Relaxed structures: F-43m ZnS(110) on Pnma NaMgF3(001)

2 cells of ZnS(110) on 1 of NaMgF3(001), with [001] along [100]; the film is strained by +1.3% and −0.6% in the plane and −0.4% along its normal. The learned potential PET-MAD placed the film on the substrate, for up to three pairs of terminations. DFT then relaxed up to 6 Å on each side of the interface, with the rest of the substrate held and the rest of the film rigid, and the same atoms of each slab alone.

The interface (42 F, 14 Mg, 14 Na, 20 S and 20 Zn atoms), relaxed in r2SCAN+rVV10:
110
Lattice="5.4421 0 0 0 7.5526 0 0 0 50.4" pbc="T T F"
F 1.721 0.077 6.919
F 1.722 3.705 6.921
F 5.167 5.665 7.245
Na 2.756 5.667 7.423
Na 2.773 1.891 7.69
F 5.143 1.89 7.839
Mg 0.093 3.841 7.871
Mg 0.093 7.49 7.871
F 3.807 4.049 8.828
F 3.809 7.284 8.83
F 0.989 4.088 9.54
F 0.989 7.242 9.54
F 2.502 1.889 9.944
Mg 2.701 0.003 10.46
Na 0.245 1.887 10.536
Mg 2.701 3.776 10.459
Na 5.118 5.665 10.462
F 2.881 5.666 10.947
F 4.317 0.378 11.537
F 4.317 3.399 11.536
F 1.62 0.381 12.082
F 1.62 3.396 12.082
F 0.173 5.664 12.622
Mg 0 0 13.131
Na 3.017 1.888 13.057
Mg 0 3.776 13.131
Na 2.425 5.664 13.205
F 5.269 1.888 13.64
F 3.822 4.157 14.179
F 3.822 7.172 14.179
F 1.101 4.157 14.717
F 1.101 7.172 14.717
F 2.548 1.888 15.256
Na 5.146 5.664 15.691
Mg 2.721 0 15.765
Na 0.296 1.888 15.839
Mg 2.721 3.776 15.765
F 2.894 5.664 16.274
F 4.341 0.381 16.814
F 4.341 3.396 16.814
F 1.62 0.381 17.351
F 1.62 3.396 17.351
F 0.173 5.664 17.891
Na 3.017 1.888 18.326
Mg 0 0 18.4
Mg 0 3.776 18.4
Na 2.425 5.664 18.474
F 5.269 1.888 18.909
F 3.797 4.133 19.417
F 3.798 7.195 19.417
F 1.1 4.128 20.012
F 1.1 7.2 20.011
F 2.562 1.887 20.625
Na 5.182 5.664 21.005
Na 0.268 1.887 21.127
Mg 2.744 3.783 21.052
Mg 2.744 7.544 21.052
F 2.884 5.663 21.497
F 4.452 0.215 22.001
F 4.451 3.559 22.002
F 1.773 0.272 22.775
F 1.772 3.501 22.775
F 0.25 5.663 23.288
Mg 0.046 -0.001 23.66
Mg 0.046 3.774 23.66
Na 2.745 5.661 23.72
Na 3.041 1.886 23.801
F 5.317 1.887 23.815
F 3.927 3.982 24.756
F 3.928 7.338 24.756
S 1.752 1.877 26.277
S 1.617 5.654 26.265
Zn 2.959 3.811 26.574
Zn 2.96 7.498 26.574
Zn 0.436 1.877 28.177
Zn 0.406 5.653 28.227
S 4.506 3.761 28.253
S 4.506 7.545 28.253
S 1.765 1.876 30.113
Zn 3.133 3.757 30.14
S 1.778 5.652 30.118
Zn 3.133 7.548 30.14
Zn 0.421 1.875 32.015
S 4.503 3.764 32.015
Zn 0.421 5.652 32.015
S 4.503 7.54 32.015
S 1.782 1.875 33.906
Zn 3.142 3.764 33.906
S 1.782 5.652 33.906
Zn 3.142 7.54 33.906
Zn 0.421 1.875 35.797
S 4.503 3.764 35.797
Zn 0.421 5.652 35.797
S 4.503 7.54 35.797
S 1.782 1.875 37.688
Zn 3.142 3.764 37.688
S 1.782 5.652 37.688
Zn 3.142 7.54 37.688
Zn 0.414 1.882 39.551
S 4.488 3.77 39.596
Zn 0.414 5.659 39.551
S 4.488 7.547 39.596
S 1.785 1.887 41.448
S 1.785 5.664 41.448
Zn 3.151 3.775 41.549
Zn 3.151 7.552 41.549
Zn 0.046 1.89 42.905
Zn 0.046 5.666 42.905
S 4.42 0 43.472
S 4.42 3.777 43.472

The strained slab of F-43m ZnS(110) alone (20 S and 20 Zn atoms), relaxed in r2SCAN+rVV10:
40
Lattice="5.4421 0 0 0 7.5526 0 0 0 30.72" pbc="T T F"
S 1.725 1.874 6.737
S 1.723 5.65 6.737
Zn 2.792 3.763 7.301
Zn 2.792 7.537 7.301
Zn 0.458 1.871 8.664
Zn 0.458 5.648 8.664
S 4.534 3.759 8.764
S 4.533 7.535 8.763
S 1.795 1.87 10.617
S 1.795 5.647 10.618
Zn 3.164 3.759 10.662
Zn 3.165 7.535 10.662
Zn 0.456 1.868 12.526
S 4.538 3.756 12.526
Zn 0.456 5.644 12.526
S 4.538 7.532 12.526
S 1.817 1.868 14.417
Zn 3.177 3.756 14.417
S 1.817 5.644 14.417
Zn 3.177 7.532 14.417
Zn 0.456 1.868 16.308
S 4.538 3.756 16.308
Zn 0.456 5.644 16.308
S 4.538 7.532 16.308
S 1.817 1.868 18.199
Zn 3.177 3.756 18.199
S 1.817 5.644 18.199
Zn 3.177 7.532 18.199
Zn 0.449 1.875 20.062
S 4.522 3.763 20.107
Zn 0.449 5.651 20.062
S 4.522 7.539 20.107
S 1.82 1.88 21.959
S 1.82 5.656 21.959
Zn 3.185 3.768 22.06
Zn 3.185 7.544 22.06
Zn 0.08 1.882 23.417
Zn 0.08 5.658 23.417
S 4.454 3.769 23.983
S 4.454 7.545 23.983
